Relaxed surfaces of TiLu2Ta2Sn5Ru10 (I4/mmm)

Miller indices refer to the conventional cell with roughly a = 4.5 Å, c = 32.0 Å. A slab's termination, or an adsorbate's site, needn't be the most stable one. Unless it was free, the lattice is the bulk crystal's, which may come from another functional.

A (001) slab (2 Lu, 10 Ru, 5 Sn, 2 Ta and 1 Ti atoms), relaxed in r2SCAN with the first 8 atoms held:
20
Lattice="4.505 0 0 0 4.505 0 0 0 29.4986" pbc="T T F"
Ru 2.252 0 12.319
Ru 0 2.252 12.319
Sn 2.252 2.252 13.926
Lu 0 0 13.977
Ru 2.252 0 15.727
Ru 0 2.252 15.727
Sn 0 0 17.226
Ta 2.252 2.252 17.164
Lu 0 0 7.558
Sn 2.252 2.252 7.672
Ru 2.252 0 9.252
Ru 0 2.252 9.252
Sn 0 0 10.799
Ti 2.252 2.252 10.797
Ru 2.252 0 18.769
Ru 0 2.252 18.769
Sn 2.252 2.252 20.388
Ta 0 0 20.462
Ru 2.252 0 21.73
Ru 0 2.252 21.73

A (100) slab (10 Lu, 50 Ru, 25 Sn, 10 Ta and 5 Ti atoms), relaxed in r2SCAN:
100
Lattice="4.505 0 0 0 32.0169 0 0 0 24.25" pbc="T T F"
Sn 0 3.185 7.434
Sn 0 9.469 7.358
Sn 0 22.548 7.358
Sn 0 28.832 7.434
Lu 0 12.768 7.534
Sn 0 16.008 7.504
Lu 0 19.249 7.534
Ru 2.252 1.561 7.686
Ru 2.252 4.877 7.694
Ru 2.252 27.14 7.694
Ru 2.252 30.456 7.686
Ti 0 0 7.789
Ta 0 6.387 7.755
Ru 2.252 7.98 7.797
Ru 2.252 10.944 7.802
Ru 2.252 14.58 7.818
Ru 2.252 17.437 7.818
Ru 2.252 21.073 7.802
Ru 2.252 24.037 7.797
Ta 0 25.63 7.755
Lu 2.252 3.179 9.836
Ru 0 11.059 9.842
Ru 0 14.455 9.849
Ru 0 17.562 9.849
Ru 0 20.958 9.842
Lu 2.252 28.838 9.836
Sn 2.252 0 9.874
Ru 0 1.518 9.856
Ru 0 4.899 9.87
Sn 2.252 6.396 9.902
Ru 0 7.969 9.882
Ta 2.252 9.606 9.85
Sn 2.252 12.814 9.861
Ti 2.252 16.008 9.903
Sn 2.252 19.203 9.861
Ta 2.252 22.411 9.85
Ru 0 24.048 9.882
Sn 2.252 25.621 9.902
Ru 0 27.118 9.87
Ru 0 30.499 9.856
Ti 0 0 12.125
Ru 2.252 1.518 12.125
Sn 0 3.144 12.125
Ru 2.252 4.886 12.125
Ta 0 6.385 12.125
Ru 2.252 7.967 12.125
Sn 0 9.58 12.125
Ru 2.252 11.076 12.125
Lu 0 12.801 12.125
Ru 2.252 14.478 12.125
Sn 0 16.008 12.125
Ru 2.252 17.539 12.125
Lu 0 19.216 12.125
Ru 2.252 20.94 12.125
Sn 0 22.436 12.125
Ru 2.252 24.05 12.125
Ta 0 25.631 12.125
Ru 2.252 27.131 12.125
Sn 0 28.873 12.125
Ru 2.252 30.499 12.125
Sn 2.252 6.396 14.348
Ti 2.252 16.008 14.347
Sn 2.252 25.621 14.348
Sn 2.252 0 14.376
Ru 0 1.518 14.394
Lu 2.252 3.179 14.414
Ru 0 4.899 14.38
Ru 0 7.969 14.368
Ta 2.252 9.606 14.4
Ru 0 11.059 14.408
Sn 2.252 12.814 14.389
Ru 0 14.455 14.401
Ru 0 17.562 14.401
Sn 2.252 19.203 14.389
Ru 0 20.958 14.408
Ta 2.252 22.411 14.4
Ru 0 24.048 14.368
Ru 0 27.118 14.38
Lu 2.252 28.838 14.414
Ru 0 30.499 14.394
Ru 2.252 10.944 16.448
Ru 2.252 14.58 16.432
Ru 2.252 17.437 16.432
Ru 2.252 21.073 16.448
Ti 0 0 16.461
Ta 0 6.387 16.495
Ru 2.252 7.98 16.453
Ru 2.252 24.037 16.453
Ta 0 25.63 16.495
Ru 2.252 1.561 16.564
Ru 2.252 4.877 16.556
Ru 2.252 27.14 16.556
Ru 2.252 30.456 16.564
Lu 0 12.768 16.716
Sn 0 16.008 16.746
Lu 0 19.249 16.716
Sn 0 3.185 16.816
Sn 0 28.832 16.816
Sn 0 9.469 16.891
Sn 0 22.548 16.891

A (1 1 10) slab (10 Lu, 50 Ru, 25 Sn, 10 Ta and 5 Ti atoms), relaxed in r2SCAN:
100
Lattice="6.371 0 0 0 22.5822 0 0 0 24.4504" pbc="T T F"
Sn 3.186 13.702 7.368
Sn 3.186 4.679 7.513
Sn 3.186 18.087 7.462
Sn 3.186 0.027 7.647
Lu 0 0.123 7.613
Sn 3.186 9.111 7.571
Lu 0 9.165 7.558
Ru 1.579 6.825 7.792
Ru 4.792 6.825 7.792
Ru 1.583 20.249 7.804
Ru 4.788 20.249 7.804
Ru 1.757 2.407 7.894
Ru 4.614 2.407 7.894
Ti 0 4.595 7.888
Ru 1.705 11.509 7.892
Ru 4.666 11.509 7.892
Ta 0 13.64 7.883
Ru 1.611 15.848 7.878
Ru 4.76 15.848 7.878
Ta 0 18.182 7.868
Sn 0 2.335 9.948
Ti 3.186 2.344 9.947
Ru 1.586 4.569 9.883
Ru 4.785 4.569 9.883
Lu 3.186 6.871 9.945
Ta 3.186 11.4 9.935
Ta 3.186 15.918 9.933
Ru 1.606 18.091 9.908
Ru 4.765 18.091 9.908
Ru 1.583 0.153 9.987
Ru 4.788 0.153 9.987
Sn 0 6.876 9.956
Ru 1.578 9.211 10.012
Ru 4.793 9.211 10.012
Sn 0 11.382 9.961
Ru 1.589 13.643 9.978
Ru 4.782 13.643 9.978
Sn 0 15.911 10.003
Lu 3.186 20.427 9.986
Sn 0 20.486 10.021
Ti 0 0.114 12.225
Sn 3.186 0.114 12.225
Ru 1.588 2.306 12.152
Ru 4.783 2.306 12.152
Lu 0 4.616 12.202
Sn 3.186 4.596 12.175
Ta 0 9.136 12.197
Sn 3.186 9.171 12.207
Ru 1.575 11.406 12.225
Ru 4.796 11.406 12.225
Sn 3.186 13.64 12.243
Ru 1.595 15.829 12.162
Ru 4.776 15.829 12.162
Lu 0 18.195 12.249
Ru 1.595 6.982 12.289
Ru 4.776 6.982 12.289
Ta 0 13.675 12.254
Sn 3.186 18.215 12.275
Ru 1.588 20.505 12.299
Ru 4.783 20.505 12.299
Sn 0 2.325 14.429
Sn 0 6.9 14.447
Ru 1.578 13.6 14.438
Ru 4.793 13.6 14.438
Ru 1.583 0.076 14.463
Ru 4.788 0.076 14.463
Lu 3.186 2.384 14.465
Ru 1.606 4.72 14.542
Ru 4.765 4.72 14.542
Ta 3.186 6.893 14.517
Ru 1.589 9.168 14.473
Ru 4.782 9.168 14.473
Sn 0 11.429 14.489
Ta 3.186 11.411 14.515
Sn 0 15.935 14.495
Lu 3.186 15.94 14.506
Sn 0 20.476 14.503
Ti 3.186 20.467 14.503
Ru 1.586 18.242 14.567
Ru 4.785 18.242 14.567
Ru 1.583 2.562 16.647
Ru 4.788 2.562 16.647
Ta 0 4.629 16.582
Ru 1.611 6.963 16.572
Ru 4.76 6.963 16.572
Ta 0 9.171 16.568
Ru 1.705 11.302 16.559
Ru 4.666 11.302 16.559
Ti 0 18.216 16.563
Ru 1.757 20.404 16.556
Ru 4.614 20.404 16.556
Ru 1.579 15.987 16.658
Ru 4.792 15.987 16.658
Lu 0 0.106 16.837
Sn 3.186 0.202 16.803
Lu 0 13.646 16.892
Sn 3.186 13.7 16.879
Sn 3.186 18.132 16.938
Sn 3.186 4.724 16.989
Sn 3.186 9.109 17.083

A (101) slab (6 Lu, 30 Ru, 15 Sn, 6 Ta and 3 Ti atoms), relaxed in r2SCAN with the first 22 atoms held:
60
Lattice="4.505 0 0 -2.2525 16.1661 0 0 0 28.3793" pbc="T T F"
Ru 2.252 10.344 11.837
Lu 0 12.077 12.081
Ru 2.252 13.719 12.312
Sn 0 15.225 12.524
Ru 0 0.564 12.736
Lu 2.252 2.206 12.967
Ru 0 3.939 13.211
Sn 2.252 5.424 13.42
Ru 0 6.985 13.639
Ta 2.252 8.607 13.867
Ru 0 10.03 14.068
Sn 2.252 11.814 14.319
Ru 0 13.405 14.543
Ti 2.252 14.911 14.754
Ru 2.252 0.25 14.966
Sn 0 1.841 15.19
Ru 2.252 3.625 15.441
Ta 0 5.048 15.641
Ru 2.252 6.671 15.87
Sn 0 8.232 16.089
Ru 2.252 9.716 16.298
Lu 0 11.449 16.542
Lu 0 12.725 7.672
Sn 0 15.901 7.884
Ru 2.252 14.442 8.109
Ru 0 1.079 8.444
Lu 2.252 2.889 8.423
Sn 2.252 6.179 8.712
Ru 0 4.661 8.943
Ru 0 7.601 9.325
Ta 2.252 9.174 9.515
Ru 0 10.644 9.632
Sn 2.252 12.327 9.796
Ru 0 13.994 10.06
Ti 2.252 15.533 10.326
Ru 2.252 0.904 10.48
Sn 0 2.522 10.717
Ru 2.252 4.265 10.954
Ta 0 5.704 11.148
Ru 2.252 7.309 11.412
Sn 0 8.855 11.651
Ru 2.252 13.099 16.793
Sn 0 14.607 16.981
Ru 2.252 16.105 17.22
Lu 2.252 1.582 17.457
Ru 0 3.28 17.659
Sn 2.252 4.773 17.846
Ru 0 6.315 18.081
Ta 2.252 7.961 18.348
Ru 0 9.405 18.548
Sn 2.252 11.136 18.916
Ru 0 12.773 18.925
Ti 2.252 14.344 19.042
Ru 0 15.861 19.365
Ru 2.252 2.952 19.817
Sn 0 1.258 19.851
Ta 0 4.451 19.955
Ru 2.252 6.014 20.152
Ru 2.252 8.899 20.516
Sn 0 7.471 20.746

A (118) slab (10 Lu, 50 Ru, 25 Sn, 10 Ta and 5 Ti atoms), relaxed in r2SCAN with the first 36 atoms held:
100
Lattice="6.371 0 0 3.1855 20.4604 0 0 0 27.4027" pbc="T T F"
Sn 3.186 5.029 11.623
Ta 6.371 4.981 11.584
Ru 1.593 2.864 11.935
Ru 4.778 2.864 11.935
Sn 3.186 0.463 12.06
Lu 6.371 0.503 12.092
Ru 4.778 18.674 12.306
Ru 7.964 18.674 12.306
Ti 3.186 16.493 12.605
Sn 6.371 16.493 12.605
Ru 4.778 14.311 12.904
Ru 7.964 14.311 12.904
Lu 3.186 12.022 13.118
Sn 6.371 12.062 13.149
Ru 1.593 9.661 13.274
Ru 4.778 9.661 13.274
Ta 3.186 7.545 13.625
Sn 6.371 7.496 13.586
Ru 1.593 5.271 13.851
Ru 4.778 5.271 13.851
Ta 3.186 2.997 14.077
Sn 6.371 3.045 14.115
Ru 1.593 0.88 14.428
Ru 4.778 0.88 14.428
Sn 3.186 18.94 14.552
Lu 6.371 18.98 14.584
Ru 4.778 16.691 14.798
Ru 7.964 16.691 14.798
Sn 3.186 14.509 15.097
Ti 6.371 14.509 15.097
Ru 4.778 12.327 15.396
Ru 7.964 12.327 15.396
Lu 6.371 10.038 15.61
Sn 3.186 10.078 15.642
Ru 1.593 7.677 15.766
Ru 4.778 7.677 15.766
Sn 6.371 20.361 7.605
Ti 3.186 20.088 7.849
Lu 3.186 15.907 8.01
Sn 6.371 15.887 8.026
Ru 4.868 18.234 8.07
Ru 7.874 18.234 8.07
Sn 6.371 11.375 8.36
Ru 4.775 13.564 8.475
Ru 7.967 13.564 8.475
Sn 6.371 7.038 8.76
Ta 3.186 11.518 8.755
Ru 1.579 9.218 9.023
Ru 4.792 9.218 9.023
Ta 3.186 7.017 9.278
Lu 3.186 2.607 9.463
Sn 6.371 2.557 9.48
Ru 1.472 4.93 9.537
Ru 4.899 4.93 9.537
Ru 1.564 0.258 9.765
Ru 4.807 0.258 9.765
Ti 6.371 18.43 10.135
Sn 3.186 18.426 10.167
Ru 4.776 16.276 10.386
Ru 7.966 16.276 10.386
Lu 6.371 13.981 10.62
Sn 3.186 14.038 10.65
Ru 4.79 11.661 10.797
Ru 7.952 11.661 10.797
Sn 3.186 9.505 11.129
Ta 6.371 9.509 11.067
Ru 1.597 7.26 11.355
Ru 4.774 7.26 11.355
Sn 3.186 5.542 16.092
Ta 6.371 5.522 16.12
Ru 1.603 3.287 16.351
Ru 4.768 3.287 16.351
Sn 3.186 1.031 16.582
Ta 6.371 1.03 16.647
Ru 4.765 19.327 16.909
Ru 7.977 19.327 16.909
Sn 6.371 16.941 17.056
Lu 3.186 17.007 17.092
Ru 4.792 14.695 17.324
Ru 7.95 14.695 17.324
Ti 3.186 12.595 17.427
Sn 6.371 12.527 17.578
Ru 4.787 10.398 17.894
Ru 7.955 10.398 17.894
Ru 1.475 5.642 18.164
Ru 4.896 5.642 18.164
Lu 3.186 8.05 18.201
Sn 6.371 8.093 18.186
Ta 3.186 3.539 18.425
Ru 1.568 1.321 18.68
Ru 4.803 1.321 18.68
Sn 6.371 3.522 18.943
Ta 6.371 19.471 18.937
Ru 4.809 17.384 19.238
Ru 7.933 17.384 19.238
Sn 3.186 19.573 19.334
Ru 4.445 12.567 19.446
Ru 8.297 12.567 19.446
Sn 3.186 15.099 19.638
Lu 6.371 14.881 19.665
